Crystal record: MgAg2F8 (I422)

This crystal was built from MgCu2F8 (I422; itself a constructed crystal) by replacing Cu by Ag.

How was it computed?
The geometry is from HSE06 (VASP, 520 eV cutoff) under symmetry constraints. Values from r2SCAN (VASP) follow a separate relaxation.

Computing times, on virtual CPUs of a shared Intel Xeon server
Method | k-points | One run
HSE06 (VASP) | 3×3×3 | 7 min on 8 CPUs
r2SCAN (VASP) | 7×7×7 | 2.9 min on 6 CPUs
One run is the wall time to compute the 11-atom cell from scratch, at fixed geometry with those k-points, plus any analysis of its bands, orbitals and charges, which differs between methods. Semilocal runs correct the energies, forces and stresses of HSE06 (VASP) for a coarse k-mesh, and a single run's time leaves them out.

A machine-learned potential finds that this structure, once disturbed, distorts and gains at least 31 meV per atom. Optical values are for the mean permittivity over polarisations, from direct transitions, broadened by 0.1 eV or more, and lack excitons, local fields and phonons. They have a k-mesh of their own (14×14×14), which can leave them a few per cent off. For HSE06 they come from its own bands, often on a coarser mesh. The onset of absorption is not the band gap. In tests on known crystals, it was typically 23% too low in PBEsol and 8% too low in r2SCAN, but 9% too high with the hybrid HSE06. The HSE06 k-mesh is coarse, which can put its gap about 0.05 eV off.

Where are the atoms?
The crystal is tetragonal (I422). Its primitive cell in JSON:
{"lattice_angstrom": [[-2.7006, 2.7006, 4.9629], [2.7006, -2.7006, 4.9629], [2.7006, 2.7006, -4.9629]], "species": ["F", "F", "F", "F", "F", "F", "F", "F", "Mg", "Ag", "Ag"], "fractional": [[0.1833, 0.0457, 0.4631], [0.0457, 0.5826, 0.8624], [0.5826, 0.7202, 0.5369], [0.7202, 0.1833, 0.1376], [0.8167, 0.2798, 0.8624], [0.9543, 0.8167, 0.5369], [0.4174, 0.9543, 0.1376], [0.2798, 0.4174, 0.4631], [0.0, 0.0, 0.0], [0.75, 0.25, 0.5], [0.25, 0.75, 0.5]]}

What is known of its stability?
At 0 K, the machine-learned potential PET-MAD-S 1.6 finds it unstable against strain.

What does the calculation predict?
Property | Method and value
Band gap (eV) | HSE06 gives 3.21, r2SCAN gives 1.41
Formation energy (eV/atom) | HSE06 gives −1.658, r2SCAN gives −1.868
Volume per atom (Å³) | HSE06 gives 13.16, r2SCAN gives 12.73
Onset of strong absorption (10 per μm), in eV | HSE06 gives 3.77, r2SCAN gives 2.18

Local-orbital LDA in the program SIESTA disagrees on the volume per atom, giving 11.75 Å³. The Bethe-Salpeter method HSE06+BSE in the program VASP has no result, as its attraction between an electron and a hole came out nearly as large as the gap, or larger.